Relaxed point defects in ScIrO4 (P21/c)

Each is one defect in a periodic cell, named by the atoms that it adds and removes. Nearby atoms may have rearranged, and its site needn't be the most stable one. Unless it was free, the lattice is the bulk crystal's, which may come from another functional.

One interstitial Mg atom (Ir8MgO32Sc8, net moment 1.9 μB), relaxed in r2SCAN with the lattice free:
49
Lattice="1.3373 -5.1222 -7.1053 -1.3579 -5.21 7.165 -8.7033 20.6056 7.0424" pbc="T T T"
O -0.638 -2.171 -4.222
O -1.759 0.544 -3.149
Sc -0.984 -1.261 -2.308
O -2.744 3.053 -2.172
Ir -2.229 1.325 -1.381
O -0.444 -2.961 -1.321
O -3.912 5.621 -1.326
O -1.434 -0.298 -0.598
O -4.93 8.243 -0.445
O -2.521 2.021 0.455
O -5.946 10.632 0.657
Sc -1.393 -1.334 1.121
O -3.4 4.67 1.336
Ir -5.135 8.997 1.343
O -6.914 13.304 1.286
O -1.02 -4.921 2.185
Ir -2.824 1.251 2.241
Ir -2.799 6.371 2.151
O -4.532 7.269 2.17
O -1.06 0.374 2.253
Sc -6.603 11.665 2.412
O -1.963 -2.346 2.886
O -5.692 9.806 3.115
O -3.133 0.493 4.017
O -6.698 7.426 4.197
O -6.738 12.527 4.252
Sc -2.059 -1.325 4.62
O -7.715 9.826 4.898
O -7.618 15.081 4.864
O -4.205 2.964 4.967
Ir -5.917 3.843 4.972
Ir -5.801 9.027 5.017
O -5.302 5.587 5.705
Ir -3.549 1.275 5.768
O -1.816 -2.936 5.916
Sc -7.373 11.557 6.006
Sc -7.307 16.783 5.994
O -2.679 -0.328 6.382
O -6.211 8.186 6.728
O -3.785 1.993 7.576
O -7.301 10.571 7.788
Sc -2.828 -1.472 7.946
Ir -6.482 8.936 8.493
O -8.296 13.241 8.525
O -4.783 4.65 8.57
O -5.899 7.246 9.341
Sc -7.878 11.403 9.59
Mg -8.9 14.072 10.219
O -6.88 9.703 10.278
